Relaxed crystal structures

LaMg2MnGaP4 (P21/m), relaxed in r2SCAN+rVV10:
{"group": "P2_1/m", "cell": {"a": 3.925, "b": 3.806, "c": 22.377, "beta": 94.38}, "sites": [["La", "2e", 0.1282, 0.25, 0.1962], ["Mg", "2e", 0.3731, 0.25, 0.0517], ["Mg", "2e", 0.7774, 0.25, 0.5916], ["Mn", "2e", 0.2578, 0.25, 0.5], ["Ga", "2e", 0.6864, 0.25, 0.3178], ["P", "2e", 0.1275, 0.25, 0.9374], ["P", "2e", 0.3805, 0.25, 0.8528], ["P", "2e", 0.7458, 0.25, 0.4335], ["P", "2e", 0.7995, 0.25, 0.7005]]}

LaMg2MnGaP4 (Cm), relaxed in r2SCAN+rVV10:
{"group": "Cm", "cell": {"a": 7.085, "b": 4.083, "c": 13.826, "beta": 92.46}, "sites": [["La", "2a", 0, 0, 0], ["Mg", "2a", 0.3117, 0, 0.7915], ["Mg", "2a", 0.6842, 0, 0.2074], ["Mn", "2a", 0.7407, 0, 0.5858], ["Ga", "2a", 0.3606, 0, 0.4446], ["P", "2a", 0.3445, 0, 0.1315], ["P", "2a", 0.4107, 0, 0.6172], ["P", "2a", 0.6548, 0, 0.8701], ["P", "2a", 0.6878, 0, 0.3928]]}

LaMg2MnGaP4 (Pnma), relaxed in r2SCAN+rVV10:
{"group": "Pnma", "cell": {"a": 14.324, "b": 8.218, "c": 7.008}, "sites": [["La", "4a", 0, 0, 0], ["Mg", "8d", 0.3153, 0.003, 0.1413], ["Ga", "4c", 0.0825, 0.25, 0.3768], ["Mn", "4c", 0.4202, 0.25, 0.8833], ["P", "4c", 0.0842, 0.25, 0.7317], ["P", "4c", 0.4203, 0.25, 0.2389], ["P", "8d", 0.1548, 0.0037, 0.281]]}

LaMg2MnGaP4 (P21/m), relaxed in r2SCAN+rVV10:
{"group": "P2_1/m", "cell": {"a": 7.502, "b": 4.008, "c": 13.612, "beta": 96.43}, "sites": [["La", "2e", 0.7549, 0.25, 0.012], ["Mg", "2e", 0.6674, 0.25, 0.5575], ["Mg", "2e", 0.4326, 0.25, 0.1954], ["Ga", "2e", 0.0391, 0.25, 0.281], ["Mn", "2e", 0.6758, 0.75, 0.3193], ["P", "2e", 0.1105, 0.25, 0.1217], ["P", "2e", 0.5943, 0.75, 0.1337], ["P", "2e", 0.5183, 0.25, 0.3793], ["P", "2e", 1.0019, 0.75, 0.3707]]}

LaMg2MnGaP4 (Cm), relaxed in r2SCAN+rVV10:
{"group": "Cm", "cell": {"a": 7.025, "b": 4.06, "c": 105.73, "beta": 90.12}, "sites": [["La", "2a", 0, 0, 0], ["La", "2a", 0.0039, 0, 0.1035], ["La", "2a", 0.008, 0, 0.2062], ["La", "2a", 0.332, 0, 0.9654], ["La", "2a", 0.3359, 0, 0.069], ["La", "2a", 0.3402, 0, 0.1722], ["La", "2a", 0.6679, 0, 0.0345], ["La", "2a", 0.672, 0, 0.1379], ["Mg", "2a", 0.0024, 0, 0.2699], ["Mg", "2a", 0.3171, 0, 0.488], ["Mg", "2a", 0.3187, 0, 0.5503], ["Mg", "2a", 0.3203, 0, 0.6127], ["Mg", "2a", 0.322, 0, 0.6758], ["Mg", "2a", 0.6501, 0, 0.4702], ["Mg", "2a", 0.6517, 0, 0.5326], ["Mg", "2a", 0.6533, 0, 0.5949], ["Mg", "2a", 0.6549, 0, 0.6572], ["Mg", "2a", 0.6644, 0, 0.9381], ["Mg", "2a", 0.9833, 0, 0.4479], ["Mg", "2a", 0.9844, 0, 0.5104], ["Mg", "2a", 0.986, 0, 0.5727], ["Mg", "2a", 0.9876, 0, 0.6351], ["Mg", "2a", 0.9907, 0, 0.3885], ["Mg", "2a", 0.9963, 0, 0.3292], ["Mn", "2a", 0.3157, 0, 0.4263], ["Mn", "2a", 0.3214, 0, 0.367], ["Mn", "2a", 0.3271, 0, 0.3077], ["Mn", "2a", 0.3334, 0, 0.2484], ["Mn", "2a", 0.6597, 0, 0.4098], ["Mn", "2a", 0.665, 0, 0.3504], ["Mn", "2a", 0.6705, 0, 0.2911], ["Mn", "2a", 0.676, 0, 0.232], ["Ga", "2a", 0.324, 0, 0.7333], ["Ga", "2a", 0.3272, 0, 0.8206], ["Ga", "2a", 0.3303, 0, 0.9079], ["Ga", "2a", 0.6563, 0, 0.7038], ["Ga", "2a", 0.6584, 0, 0.7625], ["Ga", "2a", 0.6616, 0, 0.8497], ["Ga", "2a", 0.9928, 0, 0.7916], ["Ga", "2a", 0.9959, 0, 0.8788], ["P", "2a", 0.0019, 0, 0.0519], ["P", "2a", 0.0058, 0, 0.1554], ["P", "2a", 0.3164, 0, 0.4622], ["P", "2a", 0.318, 0, 0.5246], ["P", "2a", 0.3196, 0, 0.5869], ["P", "2a", 0.3212, 0, 0.6494], ["P", "2a", 0.3231, 0, 0.7109], ["P", "2a", 0.3256, 0, 0.4029], ["P", "2a", 0.3264, 0, 0.7983], ["P", "2a", 0.3296, 0, 0.8852], ["P", "2a", 0.3311, 0, 0.3436], ["P", "2a", 0.334, 0, 0.0175], ["P", "2a", 0.3367, 0, 0.2843], ["P", "2a", 0.3379, 0, 0.1209], ["P", "2a", 0.3413, 0, 0.225], ["P", "2a", 0.6501, 0, 0.4329], ["P", "2a", 0.6508, 0, 0.4954], ["P", "2a", 0.6525, 0, 0.5578], ["P", "2a", 0.6541, 0, 0.6201], ["P", "2a", 0.6557, 0, 0.3735], ["P", "2a", 0.6557, 0, 0.6817], ["P", "2a", 0.6576, 0, 0.7402], ["P", "2a", 0.6614, 0, 0.3142], ["P", "2a", 0.6608, 0, 0.8273], ["P", "2a", 0.6639, 0, 0.9143], ["P", "2a", 0.666, 0, 0.983], ["P", "2a", 0.6679, 0, 0.255], ["P", "2a", 0.6699, 0, 0.0864], ["P", "2a", 0.6736, 0, 0.1899], ["P", "2a", 0.992, 0, 0.7692], ["P", "2a", 0.9952, 0, 0.8563], ["P", "2a", 0.9981, 0, 0.9486]]}

LaMg2MnP3 (P63/mmc), relaxed in r2SCAN+rVV10:
{"group": "P6_3/mmc", "cell": {"a": 4.182, "c": 21.128}, "sites": [["La", "2a", 0, 0, 0], ["P", "4f", "1/3", "2/3", 0.084], ["Mg", "4f", "1/3", "2/3", 0.6328], ["Mn", "2c", "1/3", "2/3", 0.25], ["P", "2d", "1/3", "2/3", 0.75]]}

LaMg2MnGaP4 (P3), relaxed in r2SCAN+rVV10:
{"group": "P3", "cell": {"a": 7.151, "c": 27.351}, "sites": [["La", "1b", "1/3", "2/3", 0.064], ["La", "1c", "2/3", "1/3", 0.064], ["La", "1a", 0, 0, 0.5501], ["La", "1c", "2/3", "1/3", 0.5499], ["La", "1a", 0, 0, 0.8124], ["La", "1b", "1/3", "2/3", 0.8125], ["P", "3d", 0.345, 0.0021, -0.0028], ["P", "3d", 0.6652, -0.0003, 0.1318], ["Ga", "3d", 0.3357, 0.0003, 0.1639], ["P", "3d", 0.3325, 0.0011, 0.2492], ["Ga", "3d", 0.664, -0.0024, 0.2766], ["P", "3d", 0.6586, -0.0078, 0.3609], ["Mg", "3d", 0.333, 0.0099, 0.3814], ["Mg", "3d", 0.6494, -0.0169, 0.4549], ["P", "3d", 0.3328, 0.0134, 0.4834], ["P", "3d", 0.681, 0.0187, 0.6205], ["Mg", "3d", 0.3265, -0.0238, 0.6469], ["Mg", "3d", 0.674, 0.0237, 0.7165], ["P", "3d", 0.3194, -0.0182, 0.7458], ["P", "3d", 0.6697, -0.0082, 0.8827], ["Mn", "3d", 0.3481, 0.0098, 0.909], ["Mn", "3d", 0.6778, -0.0041, 0.9699]]}

LaMg2MnGaP4 (P21/c), relaxed in r2SCAN+rVV10:
{"group": "P2_1/c", "cell": {"a": 8.379, "b": 6.955, "c": 13.949, "beta": 90.13}, "sites": [["La", "4e", 0.2478, -0.005, -0.0007], ["Mn", "4e", 0.0093, 0.3827, 0.0827], ["Mg", "4e", 0.4934, 0.3726, 0.0894], ["Ga", "4e", 0.2474, 0.1431, 0.3245], ["Mg", "4e", 0.7544, 0.1379, 0.3124], ["P", "4e", 0.9921, 0.7369, 0.0831], ["P", "4e", 0.5075, 0.7481, 0.0888], ["P", "4e", 0.2403, 0.2679, 0.1686], ["P", "4e", 0.7608, 0.3008, 0.1558]]}

LaMg2MnGaP4 (P21/c), relaxed in r2SCAN+rVV10:
{"group": "P2_1/n", "cell": {"a": 6.992, "b": 14.143, "c": 8.346, "beta": 90.03}, "sites": [["La", "2a", 0, 0, 0], ["La", "2d", 0, 0, 0.5], ["Ga", "4e", 0.3761, 0.0826, 0.2473], ["Mg", "4e", 0.8752, 0.4135, 0.2524], ["Mn", "4e", 0.1409, 0.3225, 0.0032], ["Mg", "4e", 0.1394, 0.3148, 0.4994], ["P", "4e", 0.7335, 0.0876, 0.2519], ["P", "4e", 0.2447, 0.4183, 0.2494], ["P", "4e", 0.2741, 0.1624, 0.0127], ["P", "4e", 0.2876, 0.1566, 0.4877]]}

LaMg2MnGaP4 (Pnma), relaxed in r2SCAN+rVV10:
{"group": "Pnma", "cell": {"a": 28.407, "b": 4.141, "c": 6.793}, "sites": [["La", "4c", 0.0677, 0.75, 0.0033], ["Mn", "4c", 0.9779, 0.75, 0.3776], ["Mg", "4c", 0.1105, 0.25, 0.3737], ["Mg", "4c", 0.841, 0.25, 0.3509], ["Ga", "4c", 0.2297, 0.75, 0.1704], ["P", "4c", 0.0194, 0.25, 0.2669], ["P", "4c", 0.1486, 0.75, 0.2659], ["P", "4c", 0.2621, 0.25, 0.3109], ["P", "4c", 0.8963, 0.75, 0.2549]]}

LaMg2MnGaP4 (P3m1), relaxed in r2SCAN+rVV10:
{"group": "P3m1", "cell": {"a": 4.059, "c": 105.674}, "sites": [["La", "1c", "2/3", "1/3", 0.0186], ["La", "1a", 0, 0, 0.0527], ["La", "1b", "1/3", "2/3", 0.0871], ["La", "1c", "2/3", "1/3", 0.1215], ["La", "1a", 0, 0, 0.1559], ["La", "1b", "1/3", "2/3", 0.1904], ["La", "1c", "2/3", "1/3", 0.225], ["La", "1a", 0, 0, 0.2596], ["P", "1a", 0, 0, 0.0001], ["P", "1b", "1/3", "2/3", 0.035], ["P", "1c", "2/3", "1/3", 0.0696], ["P", "1a", 0, 0, 0.1041], ["P", "1b", "1/3", "2/3", 0.1385], ["P", "1c", "2/3", "1/3", 0.173], ["P", "1a", 0, 0, 0.2075], ["P", "1b", "1/3", "2/3", 0.242], ["P", "1c", "2/3", "1/3", 0.2763], ["Mg", "1b", "1/3", "2/3", 0.2869], ["P", "1b", "1/3", "2/3", 0.3107], ["Ga", "1a", 0, 0, 0.3171], ["P", "1a", 0, 0, 0.3398], ["Ga", "1c", "2/3", "1/3", 0.3462], ["P", "1c", "2/3", "1/3", 0.3687], ["Ga", "1b", "1/3", "2/3", 0.3753], ["P", "1b", "1/3", "2/3", 0.3977], ["Ga", "1a", 0, 0, 0.4044], ["P", "1a", 0, 0, 0.4268], ["Ga", "1c", "2/3", "1/3", 0.4334], ["P", "1c", "2/3", "1/3", 0.4558], ["Ga", "1b", "1/3", "2/3", 0.4625], ["P", "1b", "1/3", "2/3", 0.4849], ["Ga", "1a", 0, 0, 0.4917], ["P", "1a", 0, 0, 0.5142], ["Ga", "1b", "1/3", "2/3", 0.521], ["P", "1b", "1/3", "2/3", 0.5435], ["Mn", "1a", 0, 0, 0.5499], ["Mn", "1b", "1/3", "2/3", 0.5661], ["P", "1a", 0, 0, 0.5732], ["Mg", "1c", "2/3", "1/3", 0.5878], ["P", "1b", "1/3", "2/3", 0.6025], ["Mg", "1a", 0, 0, 0.6102], ["Mg", "1b", "1/3", "2/3", 0.6279], ["P", "1a", 0, 0, 0.6357], ["Mg", "1c", "2/3", "1/3", 0.6502], ["P", "1b", "1/3", "2/3", 0.6649], ["Mg", "1a", 0, 0, 0.6725], ["Mg", "1b", "1/3", "2/3", 0.6903], ["P", "1a", 0, 0, 0.6981], ["Mg", "1c", "2/3", "1/3", 0.7126], ["P", "1b", "1/3", "2/3", 0.7272], ["Mg", "1a", 0, 0, 0.7349], ["Mg", "1b", "1/3", "2/3", 0.7526], ["P", "1a", 0, 0, 0.7604], ["Mg", "1c", "2/3", "1/3", 0.7749], ["P", "1b", "1/3", "2/3", 0.7896], ["Mg", "1a", 0, 0, 0.7973], ["Mg", "1b", "1/3", "2/3", 0.815], ["P", "1a", 0, 0, 0.8228], ["Mg", "1c", "2/3", "1/3", 0.8374], ["P", "1b", "1/3", "2/3", 0.8521], ["Mn", "1a", 0, 0, 0.8594], ["Mn", "1b", "1/3", "2/3", 0.8748], ["P", "1a", 0, 0, 0.8822], ["Mg", "1c", "2/3", "1/3", 0.8966], ["P", "1b", "1/3", "2/3", 0.9112], ["Mn", "1a", 0, 0, 0.9184], ["Mn", "1b", "1/3", "2/3", 0.9339], ["P", "1a", 0, 0, 0.9412], ["Mg", "1c", "2/3", "1/3", 0.9556], ["P", "1b", "1/3", "2/3", 0.9702], ["Mn", "1a", 0, 0, 0.9773], ["Mn", "1b", "1/3", "2/3", 0.9928]]}

LaMg2MnGaP4 (P21/m), relaxed in r2SCAN+rVV10:
{"group": "P2_1/m", "cell": {"a": 10.512, "b": 4.027, "c": 16.93, "beta": 96.28}, "sites": [["La", "2e", 0.1056, 0.25, 0.1038], ["La", "2e", 0.2929, 0.25, 0.8867], ["Mg", "2e", 0.0995, 0.25, 0.4791], ["Mg", "2e", 0.2865, 0.25, 0.6624], ["Mg", "2e", 0.6335, 0.25, 0.4853], ["Mg", "2e", 0.9175, 0.25, 0.2833], ["Mn", "2e", 0.4552, 0.25, 0.1818], ["Mn", "2e", 0.6321, 0.25, 0.9473], ["Ga", "2e", 0.4392, 0.25, 0.3276], ["Ga", "2e", 0.8255, 0.25, 0.718], ["P", "2e", 0.0251, 0.25, 0.7942], ["P", "2e", 0.2171, 0.25, 0.3574], ["P", "2e", 0.4861, 0.25, 0.0476], ["P", "2e", 0.487, 0.25, 0.5932], ["P", "2e", 0.6694, 0.25, 0.2392], ["P", "2e", 0.6656, 0.25, 0.8115], ["P", "2e", 0.8405, 0.25, 0.0162], ["P", "2e", 0.856, 0.25, 0.4295]]}
